Relaxed structures: CF on WTeS

In the stack, the two sheets are strained by up to about 3% to share a cell.

The stack (C14F14S4Te4W4), relaxed in r2SCAN+rVV10:
40
Lattice="6.7571 0 0 -3.3786 5.8518 0 0 0 23.5974" pbc="T T F"
Te 0 1.951 7.011
Te 3.379 1.951 7.011
Te -1.689 4.877 7.011
Te 1.689 4.877 7.011
W 0 0 8.896
W 3.378 0 8.896
W -1.689 2.926 8.895
W 1.69 2.926 8.895
S 0.001 1.952 10.359
S 3.379 1.951 10.362
S -1.689 4.875 10.361
S 1.688 4.877 10.361
F 4.171 0.727 13.358
F -0.173 1.563 13.362
F 2.24 2.399 13.359
F 4.654 3.235 13.358
F 0.31 4.071 13.358
F 2.725 4.908 13.36
F -1.62 5.745 13.36
C 4.171 0.727 14.736
C -0.173 1.563 14.74
C 2.24 2.399 14.737
C 4.654 3.235 14.736
C 0.31 4.071 14.736
C 2.724 4.907 14.738
C -1.621 5.744 14.738
C 0.31 0.17 15.222
C 2.723 1.006 15.221
C 5.137 1.842 15.221
C 0.792 2.678 15.221
C 3.206 3.514 15.221
C -1.138 4.35 15.22
C 1.275 5.186 15.22
F 0.31 0.17 16.6
F 2.724 1.007 16.599
F 5.136 1.842 16.599
F 0.793 2.678 16.599
F 3.206 3.514 16.599
F -1.138 4.349 16.598
F 1.275 5.186 16.598
